Relaxed structures from a DFT study of these cases:
- a top Cu atom (originally bonded to 4 Cl) carrying 1 CH3 (the surface has 1 Cl fewer) on CuCl2(001)
- the reaction Cu(CH3)* + Cl* + CH4(g) → Cu(CH3)2* + HCl(g) at a top Cu atom (originally bonded to 4 Cl) on CuCl2(001)
- the reaction Cu(CH3)2* → Cu vacancy + Cu(CH3)2(g) at a top Cu atom (originally bonded to 4 Cl) on CuCl2(001)
- the reaction Cu* + 2 Cl* → Cu vacancy + CuCl2(g) at a top Cu atom (originally bonded to 4 Cl) on CuCl2(001)
- the reaction Cu* + 2 Cl* + 2 CH4(g) → Cu vacancy + Cu(CH3)2(g) + 2 HCl(g) at a top Cu atom (originally bonded to 4 Cl) on CuCl2(001)
- the etch reaction CuCl2(s) + 2 CH4(g) → Cu(CH3)2(g) + 2 HCl(g) of bulk CuCl2 (C2/m)
- a top Cu atom (originally bonded to 4 Cl) carrying 2 CH3 (the surface has 2 Cl fewer) on CuCl2(001)

They can include metastable forms and reference structures, such as a clean host or a free molecule. Learned potentials proposed many of the starting structures, and made any amorphous part.

A slab (2 C, 58 Cl, 30 Cu and 6 H atoms, net moment 28 μB), relaxed in r2SCAN+rVV10 with the first 30 atoms held:
96
Lattice="13.0369 0 0 -2.5868 12.7777 0 0 0 27.5" pbc="T T F"
Cl 9.778 0.508 6
Cl 6.129 1.36 6
Cl 2.48 2.212 6.001
Cl 11.868 3.064 6
Cl 8.219 3.916 6
Cl 4.57 4.767 6.001
Cl 0.921 5.619 6
Cl 10.309 6.471 6
Cl 6.66 7.323 6.001
Cl 3.011 8.175 6
Cl -0.638 9.027 6
Cl 8.75 9.879 6
Cl 5.101 10.73 6
Cl 1.452 11.582 6
Cl -2.197 12.434 6.001
Cu 4.473 0.582 7.36
Cu 0.824 1.434 7.36
Cu 10.212 2.286 7.36
Cu 6.563 3.138 7.36
Cu 2.914 3.989 7.36
Cu -0.735 4.841 7.36
Cu 8.653 5.693 7.36
Cu 5.004 6.545 7.36
Cu 1.355 7.397 7.36
Cu 10.743 8.249 7.36
Cu 7.094 9.1 7.36
Cu 3.445 9.952 7.36
Cu -0.204 10.804 7.36
Cu 9.184 11.656 7.36
Cu 5.535 12.508 7.36
Cl 12.196 0.663 8.71
Cl 8.555 1.505 8.721
Cl 4.912 2.355 8.716
Cl 1.249 3.218 8.71
Cl 10.641 4.067 8.716
Cl 6.995 4.916 8.72
Cl 3.354 5.762 8.726
Cl -0.298 6.62 8.721
Cl 9.085 7.473 8.72
Cl 5.441 8.32 8.722
Cl 1.79 9.173 8.72
Cl -1.855 10.023 8.715
Cl 7.533 10.873 8.726
Cl 3.88 11.729 8.72
Cl 0.23 12.582 8.719
Cl 3.363 3.478 11.612
Cl 9.782 11.309 11.615
Cl 1.245 1.086 11.701
Cl 10.558 1.997 11.716
Cl -0.374 4.554 11.722
Cl 3.759 9.698 11.748
Cl 5.928 12.155 11.749
Cl 4.887 0.257 11.764
Cl 6.936 2.857 11.772
Cl 8.967 5.442 11.769
Cl 1.799 7.069 11.763
Cl 11.109 7.937 11.768
Cl 0.209 10.467 11.759
Cl 5.325 6.403 12.049
Cl 7.301 8.836 12.019
Cu 3.461 5.444 12.729
Cu 7.817 10.885 12.655
Cu 12.603 0.303 13.033
Cu 1.675 2.887 13.033
Cu 2.037 8.984 13.021
Cu 4.123 11.523 13.025
Cu 8.944 1.209 13.111
Cu 5.23 2.119 13.08
Cu 11.06 3.726 13.121
Cu 7.348 4.642 13.147
Cu 0.085 6.296 13.113
Cu -1.54 9.754 13.082
Cu 0.573 12.305 13.081
Cu 9.454 7.176 13.154
Cu 5.789 8.083 13.595
H 3.606 7.335 14.188
Cl 2.084 4.715 14.346
Cl 8.285 12.326 14.324
Cl -0.024 2.119 14.378
Cl 7.298 0.398 14.465
Cl 3.616 1.285 14.456
Cl 9.396 2.965 14.476
Cl 5.728 3.813 14.507
Cl 11.489 5.504 14.477
Cl 0.542 8.076 14.465
Cl 9.958 8.916 14.517
Cl 2.583 10.665 14.481
Cl -1.055 11.511 14.458
Cl 7.937 6.289 14.61
H 7.265 9.527 14.749
C 4.446 7.56 14.855
C 6.238 9.284 15.025
H 5.583 10.155 14.999
H 4.844 6.65 15.303
H 4.125 8.271 15.608
H 6.218 8.821 16.006

A slab (2 C, 58 Cl, 30 Cu and 6 H atoms, net moment 28 μB), relaxed in r2SCAN+rVV10 with the first 30 atoms held:
96
Lattice="13.0369 0 0 -2.5868 12.7777 0 0 0 27.5" pbc="T T F"
Cl 9.778 0.508 6
Cl 6.129 1.36 6
Cl 2.48 2.212 6.001
Cl 11.868 3.064 6
Cl 8.219 3.916 6
Cl 4.57 4.767 6.001
Cl 0.921 5.619 6
Cl 10.309 6.471 6
Cl 6.66 7.323 6.001
Cl 3.011 8.175 6
Cl -0.638 9.027 6
Cl 8.75 9.879 6
Cl 5.101 10.73 6
Cl 1.452 11.582 6
Cl -2.197 12.434 6.001
Cu 4.473 0.582 7.36
Cu 0.824 1.434 7.36
Cu 10.212 2.286 7.36
Cu 6.563 3.138 7.36
Cu 2.914 3.989 7.36
Cu -0.735 4.841 7.36
Cu 8.653 5.693 7.36
Cu 5.004 6.545 7.36
Cu 1.355 7.397 7.36
Cu 10.743 8.249 7.36
Cu 7.094 9.1 7.36
Cu 3.445 9.952 7.36
Cu -0.204 10.804 7.36
Cu 9.184 11.656 7.36
Cu 5.535 12.508 7.36
Cl 12.196 0.663 8.71
Cl 8.555 1.505 8.721
Cl 4.911 2.355 8.716
Cl 1.249 3.218 8.71
Cl 10.642 4.067 8.716
Cl 6.994 4.917 8.72
Cl 3.354 5.763 8.726
Cl -0.298 6.619 8.721
Cl 9.085 7.473 8.72
Cl 5.44 8.32 8.722
Cl 1.79 9.173 8.72
Cl -1.854 10.022 8.716
Cl 7.533 10.873 8.727
Cl 3.88 11.729 8.72
Cl 0.23 12.582 8.72
Cl 3.358 3.483 11.613
Cl 9.785 11.305 11.616
Cl 1.248 1.084 11.702
Cl 10.555 1.997 11.718
Cl -0.374 4.553 11.722
Cl 3.756 9.699 11.748
Cl 4.89 0.256 11.764
Cl 6.937 2.856 11.774
Cl 8.97 5.441 11.769
Cl 1.798 7.067 11.767
Cl 11.112 7.933 11.77
Cl 0.209 10.468 11.762
Cl 5.929 12.153 11.75
Cl 5.322 6.404 12.045
Cl 7.304 8.834 12.018
Cu 7.813 10.889 12.647
Cu 3.467 5.441 12.744
Cu 12.605 0.299 13.035
Cu 1.672 2.888 13.034
Cu 2.035 8.985 13.021
Cu 4.122 11.522 13.027
Cu 8.947 1.205 13.116
Cu 5.232 2.116 13.083
Cu 11.061 3.724 13.123
Cu 7.35 4.64 13.148
Cu 0.082 6.297 13.112
Cu -1.54 9.751 13.083
Cu 0.573 12.309 13.08
Cu 9.453 7.175 13.154
Cu 5.79 8.081 13.59
H 3.607 7.326 14.181
Cl 8.283 12.326 14.322
Cl -0.025 2.117 14.379
Cl 2.081 4.713 14.352
Cl 7.299 0.397 14.467
Cl 3.614 1.285 14.459
Cl 9.397 2.962 14.48
Cl 5.726 3.815 14.507
Cl 11.491 5.503 14.478
Cl 0.538 8.077 14.464
Cl 9.958 8.916 14.517
Cl 2.582 10.663 14.483
Cl -1.056 11.511 14.456
Cl 7.936 6.29 14.611
H 7.264 9.525 14.748
C 4.445 7.557 14.849
C 6.235 9.284 15.02
H 5.581 10.155 14.987
H 4.845 6.649 15.302
H 4.119 8.269 15.598
H 6.209 8.825 16.002

A slab (2 C, 58 Cl, 30 Cu and 6 H atoms, net moment 28 μB), relaxed in r2SCAN+rVV10 with the first 30 atoms held:
96
Lattice="13.0369 0 0 -2.5868 12.7777 0 0 0 27.5" pbc="T T F"
Cl 9.778 0.508 6
Cl 6.129 1.36 6
Cl 2.48 2.212 6.001
Cl 11.868 3.064 6
Cl 8.219 3.916 6
Cl 4.57 4.767 6.001
Cl 0.921 5.619 6
Cl 10.309 6.471 6
Cl 6.66 7.323 6.001
Cl 3.011 8.175 6
Cl -0.638 9.027 6
Cl 8.75 9.879 6
Cl 5.101 10.73 6
Cl 1.452 11.582 6
Cl -2.197 12.434 6.001
Cu 4.473 0.582 7.36
Cu 0.824 1.434 7.36
Cu 10.212 2.286 7.36
Cu 6.563 3.138 7.36
Cu 2.914 3.989 7.36
Cu -0.735 4.841 7.36
Cu 8.653 5.693 7.36
Cu 5.004 6.545 7.36
Cu 1.355 7.397 7.36
Cu 10.743 8.249 7.36
Cu 7.094 9.1 7.36
Cu 3.445 9.952 7.36
Cu -0.204 10.804 7.36
Cu 9.184 11.656 7.36
Cu 5.535 12.508 7.36
Cl 12.196 0.664 8.71
Cl 8.555 1.505 8.721
Cl 4.912 2.355 8.716
Cl 1.248 3.218 8.71
Cl 10.641 4.067 8.716
Cl 6.994 4.917 8.72
Cl 3.354 5.763 8.726
Cl -0.298 6.62 8.721
Cl 9.084 7.473 8.72
Cl 5.44 8.321 8.722
Cl 1.79 9.173 8.72
Cl -1.855 10.023 8.715
Cl 7.533 10.874 8.726
Cl 3.88 11.73 8.719
Cl 0.23 12.582 8.719
Cl 3.362 3.479 11.612
Cl 9.78 11.308 11.615
Cl 1.246 1.084 11.701
Cl 10.554 1.999 11.717
Cl -0.373 4.554 11.722
Cl 3.757 9.697 11.748
Cl 4.886 0.257 11.765
Cl 6.939 2.854 11.772
Cl 8.965 5.442 11.773
Cl 1.796 7.068 11.767
Cl 11.111 7.933 11.767
Cl 0.205 10.469 11.762
Cl 5.928 12.154 11.751
Cl 5.322 6.403 12.047
Cl 7.302 8.835 12.018
Cu 3.462 5.442 12.735
Cu 7.813 10.885 12.655
Cu 12.604 0.3 13.035
Cu 1.673 2.887 13.032
Cu 2.038 8.983 13.025
Cu 4.118 11.523 13.024
Cu 8.943 1.209 13.112
Cu 5.232 2.12 13.082
Cu 11.061 3.727 13.123
Cu 7.348 4.637 13.15
Cu 0.082 6.295 13.115
Cu -1.543 9.751 13.082
Cu 0.57 12.306 13.081
Cu 9.453 7.178 13.154
Cu 5.786 8.082 13.592
H 3.61 7.314 14.185
Cl 2.082 4.712 14.348
Cl 8.282 12.328 14.324
Cl -0.026 2.119 14.377
Cl 7.298 0.398 14.464
Cl 3.614 1.285 14.456
Cl 9.394 2.964 14.477
Cl 5.725 3.816 14.51
Cl 11.489 5.503 14.481
Cl 0.541 8.074 14.467
Cl 9.955 8.917 14.52
Cl 2.579 10.667 14.483
Cl -1.059 11.511 14.456
Cl 7.935 6.289 14.608
H 7.27 9.509 14.755
C 4.441 7.564 14.853
C 6.236 9.286 15.019
H 5.595 10.167 14.972
H 4.845 6.668 15.324
H 4.106 8.288 15.587
H 6.193 8.837 16.005

A molecule (2 C, 1 Cu and 6 H atoms, net moment 1 μB), relaxed in r2SCAN+rVV10:
9
pbc="F F F"
Cu -0.01 0.236 -0.681
C -0.961 1.388 0.504
H -0.273 1.785 1.248
H -1.354 2.189 -0.131
H -1.771 0.833 0.973
C 0.961 -1.393 -0.489
H 1.343 -1.618 -1.49
H 1.78 -1.244 0.213
H 0.286 -2.176 -0.147
